Relaxed structures: P63/mmc Hf(10-11) on P21/c As2Se3(010)

9 cells of Hf(10-11) on 3 of As2Se3(010), with [2-753] along [101]; the film is strained by −0.1% and −4.5% in the plane and +1.8% along its normal. The learned potential PET-MAD placed the film on the substrate, for up to three pairs of terminations. DFT then relaxed up to 6 Å on each side of the interface, with the rest of the substrate held and the rest of the film rigid, and the same atoms of each slab alone.

The interface (As60Hf90Se90), relaxed in r2SCAN+rVV10:
240
Lattice="-0.1093 12.1222 0 -12.9189 0 0 0 0 50.4" pbc="T T F"
Se -10.605 10.37 7.632
Se -6.299 10.37 7.632
Se -1.993 10.37 7.632
Se -10.54 4.961 7.788
Se -6.233 4.961 7.788
Se -1.927 4.961 7.788
As -9.066 12.05 8.482
As -4.759 12.05 8.482
As -0.453 12.05 8.482
As -8.979 3.297 8.624
As -4.673 3.297 8.624
As -0.366 3.297 8.624
Se -12.588 7.639 8.681
Se -8.281 7.639 8.681
Se -3.975 7.639 8.681
Se -10.387 1.573 9.621
Se -6.081 1.573 9.621
Se -1.774 1.573 9.621
As -11.174 9.346 9.715
As -6.867 9.346 9.715
As -2.561 9.346 9.715
As -11.174 6.024 9.834
As -6.868 6.024 9.834
As -2.561 6.024 9.834
Se -12.748 11.004 10.539
Se -8.441 11.004 10.539
Se -4.135 11.004 10.539
Se -12.702 4.325 10.716
Se -8.396 4.325 10.716
Se -4.09 4.325 10.716
Se -8.796 7.921 12.616
Se -4.489 7.921 12.616
Se -0.183 7.921 12.616
Se -8.742 1.185 12.901
Se -4.435 1.185 12.901
Se -0.129 1.185 12.901
As -10.304 6.195 13.464
As -5.997 6.195 13.464
As -1.691 6.195 13.464
As -10.311 2.859 13.682
As -6.005 2.859 13.682
As -1.698 2.859 13.682
Se -11.113 10.65 13.728
Se -6.807 10.65 13.728
Se -2.501 10.65 13.728
Se -8.906 4.589 14.689
Se -4.599 4.589 14.689
Se -0.293 4.589 14.689
As -12.519 8.92 14.735
As -8.212 8.92 14.735
As -3.906 8.92 14.735
As -12.402 0.134 14.953
As -8.096 0.134 14.953
As -3.79 0.134 14.953
Se -10.949 7.246 15.516
Se -6.643 7.246 15.516
Se -2.337 7.246 15.516
Se -10.894 1.86 15.801
Se -6.588 1.86 15.801
Se -2.281 1.86 15.801
Se -10.747 10.262 17.607
Se -6.441 10.262 17.607
Se -2.134 10.262 17.607
Se -10.692 4.877 17.892
Se -6.385 4.877 17.892
Se -2.079 4.877 17.892
As -9.239 11.988 18.455
As -4.932 11.988 18.455
As -0.626 11.988 18.455
As -9.122 3.203 18.673
As -4.816 3.203 18.673
As -0.51 3.203 18.673
Se -12.735 7.533 18.719
Se -8.429 7.533 18.719
Se -4.123 7.533 18.719
Se -10.527 1.472 19.68
Se -6.221 1.472 19.68
Se -1.915 1.472 19.68
As -11.33 9.264 19.726
As -7.024 9.264 19.726
As -2.717 9.264 19.726
As -11.337 5.927 19.944
As -7.031 5.927 19.944
As -2.725 5.927 19.944
Se -12.899 10.938 20.507
Se -8.593 10.938 20.507
Se -4.287 10.938 20.507
Se -12.845 4.201 20.792
Se -8.539 4.201 20.792
Se -4.233 4.201 20.792
Se -8.796 7.921 22.598
Se -4.489 7.921 22.598
Se -0.183 7.921 22.598
Se -8.742 1.185 22.883
Se -4.435 1.185 22.883
Se -0.129 1.185 22.883
As -10.304 6.195 23.446
As -5.997 6.195 23.446
As -1.691 6.195 23.446
As -10.311 2.859 23.664
As -6.005 2.859 23.664
As -1.698 2.859 23.664
Se -11.113 10.65 23.71
Se -6.807 10.65 23.71
Se -2.501 10.65 23.71
Se -8.906 4.589 24.671
Se -4.599 4.589 24.671
Se -0.293 4.589 24.671
As -12.519 8.92 24.717
As -8.212 8.92 24.717
As -3.906 8.92 24.717
As -12.402 0.134 24.935
As -8.096 0.134 24.935
As -3.79 0.134 24.935
Se -10.949 7.246 25.498
Se -6.643 7.246 25.498
Se -2.337 7.246 25.498
Se -10.894 1.86 25.783
Se -6.588 1.86 25.783
Se -2.281 1.86 25.783
Se -1.456 10.471 27.545
Se -11.848 4.71 27.828
Se -10.77 10.567 27.779
Se -2.329 4.82 27.912
Se -6.976 10.856 27.944
Se -8.406 5.058 28.007
As -4.501 3.903 28.473
As -12.823 11.728 28.513
As -9.026 12.04 28.493
As -5.377 0.371 28.648
As -0.654 3.252 28.571
As -9.964 3.524 28.74
Se -5.262 6.137 28.675
Se -0.456 7.864 29.054
As -7.17 5.774 30.152
As -7.873 8.128 30.299
As -2.313 7.108 30.359
As -11.838 6.751 30.579
Se -5.229 8.802 30.621
As -10.301 8.542 30.674
As -2.901 9.514 30.707
Se -7.422 2.536 30.876
Se -1.911 1.163 30.961
Se -4.189 3.641 31.038
Se -0.536 4.209 30.984
Se -8.849 11.292 31.041
Se -5.314 0.036 31.179
Se -11.3 1.513 31.177
Se -12.812 10.677 31.203
Se -9.925 4.407 31.334
Hf -7.66 4.722 32.629
Hf -9.198 1.987 32.717
Hf -2.172 3.305 32.727
Hf -0.662 6.232 32.667
Hf -6.353 7.509 32.699
Hf -11.953 8.77 32.839
Hf -10.761 11.441 32.83
Hf -3.41 0.514 32.919
Hf -5.789 2.314 32.88
Hf -3.2 7.656 32.941
Hf -8.843 9.048 32.942
Hf -4.823 10.07 32.895
Hf -0.231 0.878 32.992
Hf -11.833 3.594 33.014
Hf -4.683 5.091 33.124
Hf -10.299 6.357 33.057
Hf -1.723 10.268 33.058
Hf -7.304 11.755 33.067
Hf -2.347 5.468 35.123
Hf -8.053 6.809 35.134
Hf -10.915 1.447 35.211
Hf -3.767 2.765 35.201
Hf -9.534 4.146 35.192
Hf -0.906 8.13 35.168
Hf -6.687 9.511 35.182
Hf -5.171 0.107 35.274
Hf -12.421 10.873 35.287
Hf -7.806 1.6 35.431
Hf -12.178 5.596 35.429
Hf -0.694 2.873 35.45
Hf -6.44 4.249 35.494
Hf -5.004 6.982 35.495
Hf -10.706 8.304 35.523
Hf -9.314 10.998 35.462
Hf -2.081 0.184 35.55
Hf -3.565 9.627 35.568
Hf -12.778 0.733 37.648
Hf -5.612 2.079 37.648
Hf -11.366 3.426 37.648
Hf -4.201 4.773 37.648
Hf -9.955 6.12 37.648
Hf -2.79 7.467 37.648
Hf -8.544 8.814 37.648
Hf -1.379 10.161 37.648
Hf -7.133 11.508 37.648
Hf -9.697 0.82 37.968
Hf -2.532 2.167 37.968
Hf -8.286 3.514 37.968
Hf -1.121 4.861 37.968
Hf -6.875 6.208 37.968
Hf -12.629 7.554 37.968
Hf -5.464 8.901 37.968
Hf -11.217 10.248 37.968
Hf -4.052 11.595 37.968
Hf -1.729 0.009 40.116
Hf -7.483 1.356 40.116
Hf -0.318 2.703 40.116
Hf -6.072 4.05 40.116
Hf -11.825 5.397 40.116
Hf -4.66 6.744 40.116
Hf -10.414 8.091 40.116
Hf -3.249 9.438 40.116
Hf -9.003 10.785 40.116
Hf -11.562 0.1 40.5
Hf -4.397 1.447 40.5
Hf -10.151 2.794 40.5
Hf -2.986 4.141 40.5
Hf -8.74 5.488 40.5
Hf -1.575 6.835 40.5
Hf -7.329 8.181 40.5
Hf -0.164 9.528 40.5
Hf -5.918 10.875 40.5
Hf -9.301 0.605 42.521
Hf -2.136 1.952 42.521
Hf -7.89 3.299 42.521
Hf -0.725 4.646 42.521
Hf -6.479 5.993 42.521
Hf -12.233 7.34 42.521
Hf -5.068 8.686 42.521
Hf -10.822 10.033 42.521
Hf -3.657 11.38 42.521
Hf -6.265 0.732 42.793
Hf -12.019 2.079 42.793
Hf -4.854 3.426 42.793
Hf -10.608 4.773 42.793
Hf -3.443 6.12 42.793
Hf -9.197 7.466 42.793
Hf -2.032 8.813 42.793
Hf -7.786 10.16 42.793
Hf -0.621 11.507 42.793

The strained slab of P63/mmc Hf(10-11) alone (Hf90), relaxed in r2SCAN+rVV10:
90
Lattice="-0.1093 12.1222 0 -12.9189 0 0 0 0 23.04" pbc="T T F"
Hf -3.298 0.908 6.517
Hf -9.052 2.255 6.517
Hf -1.887 3.602 6.517
Hf -7.641 4.949 6.517
Hf -0.476 6.296 6.517
Hf -6.229 7.643 6.517
Hf -11.983 8.99 6.517
Hf -4.818 10.337 6.517
Hf -10.572 11.684 6.517
Hf -0.274 1.027 6.841
Hf -6.028 2.374 6.84
Hf -11.782 3.72 6.84
Hf -4.617 5.068 6.841
Hf -10.371 6.414 6.84
Hf -3.206 7.761 6.84
Hf -8.96 9.108 6.84
Hf -1.794 10.455 6.84
Hf -7.548 11.802 6.84
Hf -5.141 0.17 8.869
Hf -10.895 1.516 8.869
Hf -3.73 2.863 8.869
Hf -9.484 4.21 8.869
Hf -2.319 5.557 8.869
Hf -8.072 6.904 8.869
Hf -0.908 8.251 8.869
Hf -6.661 9.598 8.869
Hf -12.415 10.945 8.869
Hf -2.07 0.258 9.209
Hf -7.824 1.605 9.209
Hf -0.659 2.952 9.209
Hf -6.413 4.299 9.209
Hf -12.166 5.646 9.209
Hf -5.001 6.993 9.209
Hf -10.755 8.34 9.209
Hf -3.59 9.687 9.209
Hf -9.344 11.034 9.209
Hf -12.799 0.806 11.359
Hf -5.634 2.153 11.359
Hf -11.388 3.5 11.359
Hf -4.223 4.847 11.359
Hf -9.977 6.194 11.359
Hf -2.812 7.541 11.359
Hf -8.566 8.887 11.359
Hf -1.401 10.234 11.359
Hf -7.155 11.581 11.359
Hf -9.719 0.893 11.678
Hf -2.554 2.24 11.678
Hf -8.308 3.587 11.678
Hf -1.142 4.934 11.678
Hf -6.896 6.281 11.678
Hf -12.65 7.628 11.678
Hf -5.485 8.975 11.678
Hf -11.239 10.322 11.678
Hf -4.074 11.669 11.678
Hf -1.751 0.083 13.826
Hf -7.504 1.43 13.826
Hf -0.339 2.777 13.826
Hf -6.093 4.124 13.826
Hf -11.847 5.471 13.826
Hf -4.682 6.817 13.826
Hf -10.436 8.164 13.826
Hf -3.271 9.511 13.826
Hf -9.025 10.858 13.826
Hf -11.584 0.173 14.21
Hf -4.419 1.52 14.21
Hf -10.173 2.867 14.21
Hf -3.008 4.214 14.21
Hf -8.761 5.561 14.21
Hf -1.596 6.908 14.21
Hf -7.35 8.255 14.21
Hf -0.185 9.602 14.21
Hf -5.939 10.949 14.21
Hf -9.323 0.678 16.231
Hf -2.158 2.025 16.231
Hf -7.912 3.372 16.231
Hf -0.747 4.719 16.231
Hf -6.501 6.066 16.231
Hf -12.255 7.413 16.231
Hf -5.09 8.76 16.231
Hf -10.843 10.107 16.231
Hf -3.678 11.454 16.231
Hf -6.287 0.805 16.503
Hf -12.041 2.152 16.503
Hf -4.876 3.499 16.503
Hf -10.63 4.846 16.503
Hf -3.465 6.193 16.503
Hf -9.219 7.54 16.503
Hf -2.054 8.887 16.503
Hf -7.808 10.234 16.503
Hf -0.642 11.581 16.503
